Relaxed structures from a DFT study of these cases:
- a Si dangling bond (backed by one Ge, one O and one Si) with added F near the interface of HfO2/SiO2 on Si0.75Ge0.25(001) strained to Si
- a Si dangling bond (backed by one Ge, one O and one Si) near the interface of HfO2/SiO2 on Si0.75Ge0.25(001) strained to Si

They can include metastable forms and reference structures, such as a clean host or a free molecule. Learned potentials proposed many of the starting structures, and made any amorphous part.

A periodic cell (FGe22H4Hf33O130Si100, charge -1), relaxed in r2SCAN:
290
Lattice="10.8885 0 0 0 10.8885 0 1.0626 -0.3853 38.1647" pbc="T T T"
O 2.851 2.797 0.024
O 8.331 8.147 0.086
Si 4.054 3.899 0.205
Si 9.483 9.296 0.191
Si 1.618 1.768 0.321
Si 2.048 7.096 0.276
Si 4.117 9.411 0.273
Si 7.228 6.996 0.404
Si 7.512 1.819 0.483
Si 9.163 3.576 0.474
Si 0.294 8.179 1.442
Ge 2.859 0.083 1.524
Si 8.512 0.065 1.635
Si 5.694 2.832 1.565
Si 3.074 5.527 1.641
Ge 5.619 8.202 1.634
Ge 8.347 5.406 1.718
Ge 0.087 2.765 1.763
Si 4.334 1.432 2.895
Si 9.906 6.799 2.885
Si 1.531 9.554 2.946
Ge 1.569 4.222 3.008
Ge 7.04 9.624 2.991
Si 6.93 4.127 3.117
Si 4.347 6.83 3.106
Si 9.769 1.312 3.174
Ge 2.962 2.749 4.345
Ge 8.5 8.149 4.267
Si 2.902 8.226 4.348
Si 5.617 0.074 4.361
Si 8.341 2.739 4.425
Si 0.212 5.526 4.432
Si 0.272 -0.025 4.465
Si 5.678 5.508 4.509
Si 7.132 6.864 5.735
Si 4.236 9.619 5.704
Si 1.598 1.39 5.805
Si 6.992 1.369 5.757
Si 4.284 4.126 5.782
Si 9.725 4.122 5.792
Si 1.574 6.875 5.758
Si 9.74 9.542 5.763
Si 6.335 8.937 6.429
Ge 5.615 2.718 7.141
Si 2.947 0.045 7.164
Ge 8.444 0.094 7.15
Si 0.236 2.774 7.157
Ge 2.892 5.47 7.152
Si 8.382 5.493 7.169
Ge 11.056 8.156 7.164
F 5.334 7.385 8.08
Ge 1.562 9.556 8.545
Si 7.087 9.629 8.532
Si 4.29 1.364 8.583
Si 9.813 1.433 8.551
Si 1.545 4.109 8.562
Ge 6.977 4.124 8.553
Si 9.708 6.805 8.6
Si 4.141 6.569 8.818
Si 5.7 0.012 9.918
Si 11.037 -0.01 9.927
Si 2.933 2.762 9.914
Si 8.32 8.19 9.926
Ge 8.358 2.703 9.951
Si 11.078 5.447 9.954
Ge 2.897 8.165 10.025
Si 5.595 5.304 10.105
Si 1.55 1.365 11.159
Si 9.69 4.109 11.295
Si 6.956 6.812 11.291
Si 4.38 9.547 11.289
Si 6.99 1.326 11.398
Si 1.514 6.784 11.382
Si 9.671 9.516 11.354
Si 4.268 3.991 11.474
Ge 2.972 0.087 12.533
Ge 11.042 2.641 12.554
Si 2.949 5.498 12.737
Ge 8.324 5.474 12.702
Si 11.063 8.171 12.721
Si 8.323 -0.042 12.802
Si 5.662 2.659 12.838
Ge 5.665 8.167 12.765
Ge 1.537 4.04 13.92
Si 1.641 9.576 13.896
Si 4.285 1.277 14.145
Si 9.752 1.3 14.079
Si 9.721 6.832 14.115
Si 6.98 4.092 14.177
Si 4.217 6.881 14.203
Ge 7.018 9.505 14.363
Si 0.533 0.157 15.315
Si 2.625 2.47 15.258
Si 8.701 2.956 15.336
Si 10.9 5.191 15.262
Si 3.238 8.73 15.379
Si 5.827 5.739 15.462
Si 5.041 10.36 15.456
Si 8.226 7.816 15.647
O 1.547 1.355 15.792
O 9.804 4.08 15.85
O 7.032 6.741 15.935
H 0.783 5.802 16.366
O 3.055 3.283 16.603
O 8.149 2.184 16.676
O 11.165 10.216 16.722
H 5.287 -0.122 16.872
O 5.097 5.373 16.883
O 2.446 8.605 16.854
O 8.871 8.064 17.152
Si 1.25 9.334 17.692
Si 2.579 3.362 18.14
O 6.453 3.525 18.102
Si 7.842 2.696 18.174
O 10.008 5.89 18.185
O 1.051 3.951 18.257
Si 5.292 4.634 18.291
Si 9.761 7.481 18.377
O 11.192 8.233 18.415
O 9.208 3.443 18.684
O 2.673 1.886 18.772
O 3.806 4.206 18.821
Si 10.484 4.468 18.818
O 1.94 10.242 18.849
O 7.448 1.466 19.125
O 5.924 5.572 19.459
Si 2.045 0.732 19.69
O 8.978 7.717 19.813
O 11.432 1.256 20.056
O 6.652 10.049 20.152
Si 7.516 0.526 20.418
O 10.714 4.716 20.393
O 9.108 0.23 20.626
O 2.902 0.544 21.047
Si 6.369 5.174 20.966
Si 10.373 1.013 21.225
O 7.813 4.518 21.245
Si 9.178 7.973 21.401
Hf 5.983 8.777 21.476
O 5.268 4.139 21.599
O 6.367 6.642 21.68
O 7.051 1.199 21.805
O 3.232 5.739 21.826
O 10.346 8.937 21.765
Hf 9.699 4.445 21.991
O 4.13 8.212 22.046
O 10.014 2.397 22.07
O 7.838 8.552 22.231
O 2.834 3.122 22.327
O 9.309 6.562 22.256
O 1.531 7.678 22.316
Si 3.871 4.345 22.35
O 11.035 0.264 22.505
Si 2.995 7.166 22.532
O 5.376 10.257 22.738
Hf 3.129 1.013 22.949
O 11.275 4.795 23.31
Hf 0.677 9.217 23.293
Hf 7.565 6.617 23.499
O 2.57 9.934 23.457
Hf 6.561 0.831 23.692
O 4.886 1.94 23.741
O 1.575 1.795 23.9
O 3.823 4.58 24.009
O 6.452 4.987 23.978
Hf 10.419 1.521 24.124
O 8.842 4.846 24.12
O 8.392 1.961 24.167
O 3.33 7.188 24.208
O 5.862 7.597 24.204
Hf 1.829 3.81 24.334
Hf 4.423 9.175 24.287
O 11.446 7.811 24.826
Hf 10.414 6.016 24.893
O 8.715 7.438 24.949
O 10.618 10.581 24.897
Hf 5.022 5.903 25.142
O 6.205 10.13 25.051
O 3.702 0.319 25.216
Hf 7.486 3.587 25.171
O 10.984 3.056 25.42
O 1.364 5.463 25.627
O 6.564 1.653 25.704
Hf 4.526 2.18 25.877
O 2.702 2.993 26.059
O 5.571 3.993 26.088
Hf 2.141 7.299 26.171
O 3.701 8.755 26.191
O 6.686 6.254 26.477
O 3.745 6.005 26.665
O 8.584 9.756 26.682
O 9.777 5.981 26.768
Hf 6.799 -0.259 26.916
Hf 8.283 7.572 26.943
O 1.439 0.757 27.003
O 1.267 9.103 27.027
Hf 10.504 10.4 26.953
O 7.983 3.742 27.059
Hf 3.003 10.456 27.063
O 9.908 1.434 27.188
Hf 0.926 2.697 27.32
O 4.678 0.871 27.507
O 6.475 8.799 27.709
Hf 6.498 4.9 28.049
O 1.936 6.891 28.229
O 9.96 7.936 28.173
O 7.253 1.12 28.346
O 10.377 3.899 28.354
Hf 8.864 2.48 28.534
O 2.228 3.777 28.474
O 4.892 3.656 28.609
Hf 3.368 5.455 28.653
O 8.009 6.162 28.702
Hf 9.942 5.839 28.909
O 5.214 6.373 29.002
O 2.756 9.711 29.024
O 10.604 10.321 29.032
Hf 0.82 8.498 29.137
Hf 5.586 1.868 29.362
O 0.912 1.853 29.495
Hf 5.751 8.313 29.544
O 7.289 3.46 29.554
O 5.402 10.475 29.813
O 3.715 1.496 30.042
O 11.058 6.92 30.262
O 9.269 1.871 30.425
Hf 2.342 2.956 30.357
O 2.893 5.095 30.534
O 7.37 8.191 30.515
Hf 10.887 0.477 30.744
Hf 3.598 10.353 30.676
O 9.526 4.66 30.878
O 4.386 8.458 31.032
O 0.901 9.348 31.041
O 5.833 2.501 31.382
Hf 7.915 3.237 31.552
O 1.933 0.846 31.749
O 1.035 3.674 31.8
Si 10.559 4.493 32.102
Si 7.698 8.39 32.087
O 3.482 3.364 32.223
O 7.058 4.925 32.212
O 9.159 7.828 32.345
Hf 11.153 7.856 32.304
O 9.863 0.086 32.428
O 2.38 7.197 32.403
O 7.45 9.939 32.453
Hf 2.497 5.17 32.619
Si 4.818 2.589 32.663
O 7.782 1.69 32.762
O 11.219 5.8 32.77
O 3.195 9.825 32.841
O 6.483 7.58 32.898
O 4.252 1.097 33.013
Si 8.387 0.235 33.073
Si 2.735 0.464 33.14
O 4.71 5.931 33.088
Hf 4.039 7.937 33.113
O 9.726 3.578 33.191
Si 6.36 5.926 33.24
O 5.435 3.31 33.985
O 11.184 8.719 34.077
O 1.913 0.77 34.454
O 2.422 5.191 34.571
O 7.176 5.83 34.645
O 8.232 0.057 34.69
Si 9.96 3.426 34.863
O 3.394 7.604 34.954
O 11.492 2.876 35.172
O 3.471 2.545 35.436
O 8.764 2.498 35.383
O 9.625 4.909 35.391
O 9.247 7.464 35.366
Si 5.098 2.804 35.523
Si 10.741 8.141 35.517
Si 1.943 1.96 35.575
Si 8.479 6.057 35.611
Si 2.423 6.442 35.6
Si 7.785 1.232 35.711
O 6.174 1.566 35.657
O 11.803 6.971 35.862
O 5.431 3.821 36.746
O 10.805 9.226 36.745
O 1.855 1.282 37.034
O 2.855 5.877 37.054
O 7.872 5.985 37.107
O 8.129 0.767 37.202
H 5.844 9.61 37.24
H 10.717 3.618 37.313
O 4.104 7.904 37.916

A periodic cell (FGe22H4Hf33O130Si100, net moment 1 μB), relaxed in r2SCAN:
290
Lattice="10.8885 0 0 0 10.8885 0 1.0626 -0.3853 38.1647" pbc="T T T"
O 2.855 2.79 0.064
O 8.328 8.156 0.119
Si 4.058 3.893 0.205
Si 9.491 9.295 0.185
Si 1.611 1.769 0.321
Si 2.042 7.089 0.269
Si 4.11 9.415 0.269
Si 7.226 6.999 0.397
Si 7.52 1.824 0.473
Si 9.165 3.588 0.475
Ge 2.852 0.078 1.527
Si 0.291 8.172 1.45
Si 8.531 0.076 1.625
Si 5.699 2.821 1.575
Si 3.08 5.528 1.633
Ge 5.614 8.203 1.628
Ge 8.332 5.409 1.722
Ge 0.085 2.772 1.763
Si 4.319 1.427 2.898
Si 9.887 6.802 2.896
Ge 1.573 4.228 3
Si 1.537 9.544 2.953
Ge 7.043 9.638 2.962
Si 6.929 4.121 3.123
Si 4.35 6.828 3.1
Si 9.778 1.315 3.173
Si 5.628 0.094 4.333
Ge 8.503 8.186 4.257
Si 8.353 2.74 4.422
Ge 2.958 2.758 4.35
Si 0.214 5.525 4.43
Si 2.915 8.215 4.355
Si 0.283 -0.021 4.46
Si 5.671 5.506 4.508
Si 6.987 1.387 5.749
Si 7.169 6.854 5.702
Si 4.266 9.627 5.698
Si 1.606 1.388 5.804
Si 4.281 4.127 5.79
Si 9.736 4.115 5.788
Si 1.571 6.873 5.76
Si 9.762 9.542 5.76
Si 6.08 8.621 6.744
Ge 8.411 0.062 7.122
Ge 5.612 2.721 7.148
Si 2.965 0.049 7.166
Si 0.21 2.737 7.155
Ge 2.839 5.426 7.154
Si 8.4 5.492 7.166
Ge 11.062 8.154 7.17
F 5.224 7.329 7.883
Si 9.767 1.398 8.534
Ge 6.981 4.135 8.544
Ge 1.566 9.565 8.538
Si 4.289 1.372 8.591
Si 1.508 4.074 8.571
Si 9.715 6.804 8.603
Si 7.089 9.63 8.572
Si 4.06 6.53 8.829
Si 5.689 0.028 9.935
Si 11.028 -0.01 9.918
Ge 8.35 2.704 9.946
Si 2.929 2.767 9.92
Si 8.338 8.181 9.942
Si 11.074 5.442 9.96
Ge 2.899 8.185 10.024
Si 5.604 5.336 10.08
Si 1.54 1.369 11.156
Si 9.685 4.105 11.299
Si 6.956 6.82 11.299
Si 4.38 9.551 11.302
Si 6.992 1.337 11.407
Si 1.518 6.785 11.376
Si 9.679 9.523 11.362
Si 4.272 4.015 11.457
Ge 2.957 0.087 12.532
Ge 11.038 2.642 12.559
Si 2.952 5.506 12.734
Ge 8.315 5.466 12.707
Si 11.063 8.167 12.721
Si 8.322 -0.039 12.805
Si 5.655 2.671 12.832
Ge 5.665 8.173 12.773
Ge 1.537 4.046 13.914
Si 1.636 9.576 13.897
Si 4.275 1.285 14.133
Si 9.751 1.3 14.082
Si 9.717 6.83 14.11
Si 6.972 4.09 14.186
Si 4.215 6.887 14.205
Ge 7.019 9.509 14.368
Si 0.528 0.155 15.318
Si 2.622 2.478 15.258
Si 8.697 2.951 15.343
Si 10.9 5.193 15.261
Si 3.236 8.736 15.381
Si 5.037 10.372 15.448
Si 5.819 5.741 15.469
Si 8.229 7.817 15.65
O 1.544 1.357 15.773
O 9.803 4.08 15.832
O 7.031 6.744 15.916
H 0.786 5.807 16.36
O 3.05 3.289 16.597
O 8.155 2.174 16.676
O 11.166 10.216 16.72
O 2.445 8.61 16.847
H 5.284 -0.098 16.858
O 5.087 5.389 16.885
O 8.876 8.062 17.145
Si 1.251 9.337 17.699
Si 2.577 3.362 18.142
O 6.457 3.538 18.06
Si 7.84 2.699 18.174
O 1.051 3.954 18.248
O 10.01 5.888 18.171
Si 5.294 4.637 18.291
Si 9.763 7.477 18.38
O 11.194 8.229 18.406
O 9.209 3.445 18.67
O 2.671 1.881 18.757
O 3.809 4.202 18.814
Si 10.484 4.469 18.82
O 1.942 10.245 18.846
O 7.426 1.483 19.129
O 5.932 5.567 19.456
Si 2.049 0.736 19.694
O 8.977 7.715 19.807
O 11.437 1.26 20.054
O 6.651 10.053 20.147
Si 7.514 0.53 20.417
O 10.713 4.722 20.39
O 9.11 0.242 20.601
O 2.91 0.548 21.043
Si 6.374 5.177 20.968
Si 10.371 1.018 21.219
O 7.818 4.519 21.238
Si 9.181 7.977 21.398
Hf 5.985 8.785 21.479
O 5.272 4.143 21.596
O 6.373 6.648 21.674
O 10.354 8.939 21.744
O 7.059 1.197 21.808
O 3.237 5.741 21.823
Hf 9.701 4.448 21.996
O 4.132 8.215 22.038
O 10.014 2.403 22.062
O 7.843 8.56 22.226
O 2.84 3.123 22.325
O 9.31 6.567 22.251
O 1.534 7.679 22.311
Si 3.875 4.349 22.35
O 11.024 0.265 22.5
Si 2.998 7.169 22.529
O 5.373 10.265 22.738
Hf 3.136 1.016 22.951
O 11.279 4.799 23.306
Hf 0.678 9.219 23.285
Hf 7.568 6.624 23.499
O 2.569 9.937 23.452
Hf 6.564 0.834 23.697
O 4.891 1.946 23.743
O 1.576 1.797 23.892
O 3.826 4.584 24.008
O 6.456 4.993 23.976
Hf 10.42 1.523 24.121
O 8.846 4.849 24.114
O 8.394 1.967 24.165
O 3.332 7.192 24.204
O 5.864 7.603 24.198
Hf 1.832 3.812 24.331
Hf 4.423 9.179 24.287
O 11.449 7.813 24.82
Hf 10.417 6.018 24.892
O 8.719 7.441 24.948
O 10.621 10.584 24.894
Hf 5.025 5.908 25.14
O 6.206 10.132 25.051
O 3.703 0.322 25.212
Hf 7.488 3.592 25.169
O 10.987 3.059 25.416
O 1.367 5.465 25.625
O 6.568 1.656 25.706
Hf 4.529 2.185 25.879
O 2.704 2.995 26.056
O 5.574 3.997 26.087
Hf 2.143 7.302 26.167
O 3.702 8.757 26.189
O 6.688 6.256 26.476
O 3.747 6.009 26.664
O 8.588 9.757 26.681
O 9.779 5.981 26.767
Hf 6.803 -0.259 26.916
Hf 8.285 7.574 26.942
Hf 10.507 10.404 26.948
O 1.441 0.76 27.004
O 1.268 9.105 27.024
O 7.984 3.743 27.06
Hf 3.005 10.459 27.06
O 9.911 1.438 27.187
Hf 0.927 2.7 27.314
O 4.678 0.873 27.507
O 6.481 8.798 27.71
Hf 6.498 4.902 28.046
O 1.932 6.889 28.227
O 9.961 7.934 28.174
O 7.255 1.119 28.347
O 10.378 3.899 28.356
Hf 8.865 2.481 28.532
O 2.23 3.777 28.474
O 4.893 3.653 28.607
Hf 3.368 5.457 28.648
O 8.011 6.16 28.702
Hf 9.944 5.841 28.906
O 5.214 6.373 29.002
O 2.758 9.707 29.02
O 10.607 10.321 29.031
Hf 0.822 8.499 29.132
Hf 5.587 1.867 29.358
O 0.914 1.853 29.5
Hf 5.756 8.312 29.543
O 7.289 3.458 29.555
O 5.399 10.469 29.811
O 3.718 1.493 30.049
O 11.057 6.924 30.267
O 9.267 1.869 30.427
Hf 2.346 2.955 30.354
O 2.895 5.098 30.534
O 7.374 8.193 30.519
Hf 10.889 0.478 30.74
Hf 3.596 10.348 30.672
O 9.527 4.656 30.886
O 4.39 8.455 31.037
O 0.91 9.35 31.04
O 5.84 2.494 31.387
Hf 7.918 3.233 31.546
O 1.936 0.846 31.755
O 1.043 3.675 31.803
Si 10.564 4.492 32.105
Si 7.701 8.394 32.089
O 3.49 3.366 32.224
O 7.064 4.92 32.221
Hf 11.155 7.855 32.292
O 9.869 0.084 32.431
O 2.383 7.198 32.407
O 9.162 7.834 32.356
O 7.45 9.942 32.46
Hf 2.501 5.171 32.611
Si 4.822 2.588 32.663
O 7.793 1.696 32.779
O 11.222 5.801 32.773
O 3.203 9.826 32.847
O 6.488 7.581 32.903
O 4.254 1.104 33.034
Si 8.395 0.236 33.072
Si 2.74 0.464 33.142
O 4.715 5.931 33.092
Hf 4.045 7.939 33.106
O 9.741 3.577 33.203
Si 6.365 5.928 33.238
O 5.437 3.311 33.99
O 11.197 8.712 34.079
O 1.919 0.77 34.461
O 2.424 5.184 34.572
O 7.179 5.831 34.65
O 8.246 0.055 34.695
Si 9.968 3.427 34.864
O 3.404 7.601 34.961
O 11.497 2.877 35.196
O 8.777 2.499 35.403
O 9.631 4.906 35.407
O 9.256 7.464 35.384
O 3.479 2.542 35.466
Si 5.106 2.799 35.52
Si 10.754 8.133 35.511
Si 1.948 1.959 35.575
Si 8.484 6.055 35.605
Si 2.432 6.438 35.59
Si 7.794 1.232 35.705
O 6.183 1.565 35.665
O 11.815 6.97 35.882
O 10.812 9.22 36.749
O 5.439 3.808 36.759
O 1.858 1.278 37.043
O 2.863 5.87 37.054
O 7.877 5.987 37.11
O 8.128 0.768 37.206
H 5.837 9.616 37.24
H 10.733 3.647 37.326
O 4.086 7.914 37.933

A periodic cell (FGe22H4Hf33O130Si100, net moment 1 μB), relaxed in r2SCAN:
290
Lattice="10.8885 0 0 0 10.8885 0 1.0626 -0.3853 38.1647" pbc="T T T"
O 2.865 2.785 0.063
O 8.338 8.159 0.118
Si 4.06 3.898 0.198
Si 9.502 9.297 0.182
Si 1.613 1.773 0.317
Si 2.034 7.084 0.273
Si 4.101 9.414 0.261
Si 7.23 7.005 0.392
Si 7.526 1.835 0.469
Si 9.169 3.6 0.474
Ge 2.849 0.076 1.522
Si 0.286 8.168 1.466
Si 8.548 0.087 1.61
Si 5.702 2.833 1.571
Si 3.084 5.529 1.63
Ge 5.616 8.21 1.618
Ge 8.326 5.415 1.725
Ge 0.092 2.784 1.759
Si 4.311 1.439 2.88
Si 9.867 6.806 2.916
Ge 7.055 9.652 2.936
Ge 1.578 4.236 3.001
Si 1.546 9.54 2.961
Si 6.929 4.125 3.13
Si 4.358 6.832 3.092
Si 9.789 1.32 3.166
Si 5.657 0.139 4.288
Ge 8.483 8.202 4.272
Si 8.366 2.747 4.417
Ge 2.955 2.756 4.351
Si 0.223 5.536 4.434
Si 2.944 8.218 4.364
Si 0.284 -0.023 4.457
Si 5.661 5.509 4.514
Si 6.997 1.404 5.744
Si 7.148 6.863 5.728
Si 4.323 9.676 5.653
Si 1.603 1.38 5.803
Si 4.273 4.123 5.791
Si 9.748 4.116 5.781
Si 1.589 6.87 5.765
Si 9.773 9.537 5.764
Si 5.905 8.461 6.893
Ge 8.375 0.02 7.114
Si 2.992 0.053 7.156
Ge 5.62 2.729 7.151
Si 11.062 2.696 7.159
Ge 2.795 5.367 7.153
Si 8.42 5.498 7.166
Ge 11.08 8.156 7.175
F 4.799 7.446 7.674
Si 9.726 1.351 8.532
Ge 7.01 4.136 8.537
Ge 1.587 9.574 8.538
Si 4.295 1.378 8.592
Si 1.475 4.035 8.574
Si 9.732 6.803 8.606
Si 7.05 9.579 8.579
Si 3.864 6.362 8.996
Si 5.675 0.024 9.938
Si 11.034 -0.012 9.913
Ge 8.346 2.688 9.949
Si 2.938 2.78 9.917
Si 8.355 8.171 9.947
Si 5.655 5.379 10.035
Si 11.08 5.435 9.965
Ge 2.873 8.193 10.055
Si 1.546 1.376 11.15
Si 9.681 4.1 11.298
Si 6.977 6.822 11.309
Si 4.369 9.552 11.311
Si 6.983 1.331 11.413
Si 4.298 4.055 11.414
Si 1.497 6.793 11.391
Si 9.682 9.531 11.367
Ge 2.949 0.09 12.536
Ge 11.042 2.644 12.557
Si 2.958 5.513 12.71
Ge 8.317 5.459 12.717
Si 11.04 8.166 12.739
Si 8.319 -0.037 12.806
Si 5.645 2.679 12.821
Ge 5.664 8.17 12.772
Ge 1.551 4.052 13.901
Si 1.629 9.576 13.897
Si 4.273 1.291 14.13
Si 9.753 1.299 14.077
Si 9.711 6.824 14.128
Si 6.971 4.081 14.188
Si 4.21 6.88 14.201
Ge 7.019 9.506 14.367
Si 0.53 0.158 15.318
Si 2.621 2.482 15.255
Si 8.702 2.949 15.34
Si 10.911 5.188 15.259
Si 3.234 8.734 15.374
Si 5.032 10.373 15.439
Si 5.813 5.735 15.468
Si 8.219 7.81 15.656
O 1.537 1.368 15.771
O 9.816 4.07 15.827
O 7.015 6.745 15.925
H 0.796 5.794 16.363
O 3.047 3.293 16.596
O 8.16 2.173 16.675
O 11.167 10.22 16.721
O 2.445 8.61 16.843
H 5.277 -0.098 16.85
O 5.081 5.379 16.883
O 8.867 8.06 17.15
Si 1.25 9.335 17.695
Si 2.576 3.359 18.14
O 6.459 3.534 18.061
Si 7.842 2.697 18.172
O 10.008 5.886 18.169
O 1.051 3.952 18.252
Si 5.293 4.631 18.29
Si 9.761 7.475 18.379
O 11.192 8.227 18.4
O 9.209 3.443 18.671
O 2.67 1.875 18.75
O 3.81 4.194 18.818
Si 10.484 4.468 18.819
O 1.942 10.238 18.848
O 7.43 1.478 19.127
O 5.93 5.563 19.454
Si 2.048 0.732 19.689
O 8.98 7.711 19.809
O 11.436 1.257 20.052
O 6.652 10.051 20.146
Si 7.515 0.527 20.415
O 10.712 4.723 20.389
O 9.11 0.238 20.605
O 2.909 0.548 21.04
Si 6.373 5.173 20.966
Si 10.373 1.015 21.218
O 7.817 4.516 21.238
Si 9.181 7.973 21.399
Hf 5.985 8.781 21.475
O 5.272 4.139 21.596
O 6.371 6.644 21.673
O 10.352 8.938 21.75
O 7.058 1.196 21.805
O 3.237 5.739 21.823
Hf 9.7 4.445 21.993
O 4.133 8.212 22.043
O 10.015 2.4 22.062
O 7.842 8.555 22.226
O 2.838 3.122 22.324
Si 3.875 4.346 22.349
O 9.311 6.564 22.253
O 1.534 7.678 22.311
O 11.029 0.264 22.499
Si 2.998 7.166 22.529
O 5.376 10.261 22.736
Hf 3.134 1.014 22.947
O 11.278 4.797 23.306
Hf 0.679 9.217 23.286
Hf 7.567 6.62 23.498
O 2.57 9.936 23.451
Hf 6.564 0.832 23.693
O 4.89 1.942 23.741
O 1.577 1.795 23.893
O 3.826 4.58 24.008
O 6.455 4.989 23.977
Hf 10.421 1.522 24.119
O 8.845 4.846 24.114
O 8.395 1.964 24.164
O 3.331 7.188 24.205
O 5.864 7.598 24.2
Hf 1.831 3.81 24.33
Hf 4.424 9.175 24.284
O 11.448 7.812 24.82
Hf 10.417 6.016 24.89
O 8.717 7.438 24.947
O 10.622 10.583 24.893
O 6.206 10.129 25.049
Hf 5.024 5.904 25.14
O 3.703 0.32 25.213
Hf 7.489 3.588 25.169
O 10.986 3.056 25.416
O 1.366 5.463 25.624
O 6.567 1.654 25.703
Hf 4.528 2.183 25.875
O 2.703 2.994 26.056
O 5.574 3.994 26.089
Hf 2.142 7.3 26.166
O 3.702 8.755 26.187
O 6.687 6.255 26.477
O 3.746 6.006 26.664
O 8.588 9.755 26.679
O 9.778 5.98 26.765
Hf 6.804 -0.26 26.913
Hf 8.285 7.572 26.939
Hf 10.507 10.402 26.947
O 1.441 0.759 27.005
O 1.268 9.104 27.024
O 7.984 3.742 27.06
Hf 3.006 10.458 27.057
O 9.911 1.436 27.187
Hf 0.927 2.699 27.312
O 4.678 0.875 27.507
O 6.481 8.798 27.71
Hf 6.498 4.901 28.046
O 1.931 6.887 28.226
O 9.962 7.933 28.172
O 7.254 1.118 28.346
O 10.378 3.898 28.355
Hf 8.865 2.48 28.529
O 2.229 3.777 28.474
O 4.892 3.655 28.611
Hf 3.368 5.457 28.647
O 8.012 6.159 28.702
Hf 9.944 5.84 28.903
O 5.214 6.374 29.002
O 2.759 9.705 29.019
O 10.607 10.32 29.031
Hf 0.823 8.498 29.13
Hf 5.586 1.866 29.355
O 0.914 1.852 29.501
Hf 5.757 8.313 29.542
O 7.289 3.457 29.555
O 5.398 10.468 29.811
O 3.718 1.491 30.049
O 11.057 6.925 30.266
O 9.267 1.868 30.426
Hf 2.347 2.954 30.352
O 2.894 5.099 30.534
O 7.376 8.196 30.518
Hf 10.889 0.477 30.739
Hf 3.595 10.347 30.67
O 9.528 4.655 30.883
O 4.391 8.454 31.038
O 0.913 9.349 31.038
O 5.841 2.492 31.386
Hf 7.918 3.232 31.544
O 1.937 0.844 31.755
O 1.044 3.674 31.803
Si 10.566 4.492 32.102
Si 7.703 8.396 32.087
O 3.491 3.366 32.221
O 7.066 4.92 32.219
Hf 11.156 7.855 32.288
O 9.871 0.084 32.432
O 2.384 7.198 32.408
O 9.163 7.835 32.356
O 7.452 9.943 32.461
Hf 2.502 5.171 32.608
Si 4.823 2.588 32.66
O 7.794 1.697 32.78
O 11.224 5.8 32.771
O 3.205 9.826 32.849
O 6.49 7.582 32.901
O 4.255 1.105 33.036
Si 8.396 0.237 33.072
Si 2.741 0.464 33.141
O 4.717 5.931 33.09
Hf 4.046 7.938 33.105
O 9.742 3.577 33.2
Si 6.366 5.928 33.235
O 5.437 3.313 33.987
O 11.201 8.713 34.076
O 1.919 0.772 34.461
O 2.428 5.181 34.571
O 7.182 5.834 34.648
O 8.247 0.058 34.697
Si 9.969 3.429 34.861
O 3.407 7.598 34.962
O 11.497 2.879 35.196
O 8.777 2.504 35.403
O 9.634 4.91 35.402
O 9.259 7.468 35.383
O 3.479 2.545 35.465
Si 5.105 2.802 35.516
Si 10.759 8.134 35.507
Si 1.948 1.962 35.572
Si 8.488 6.059 35.6
Si 2.434 6.435 35.589
Si 7.794 1.238 35.703
O 6.182 1.569 35.664
O 11.816 6.967 35.877
O 10.824 9.219 36.747
O 5.437 3.814 36.753
O 1.858 1.283 37.041
O 2.857 5.867 37.056
O 7.882 5.991 37.107
O 8.125 0.777 37.206
H 5.822 9.61 37.226
H 10.734 3.666 37.327
O 4.07 7.915 37.938
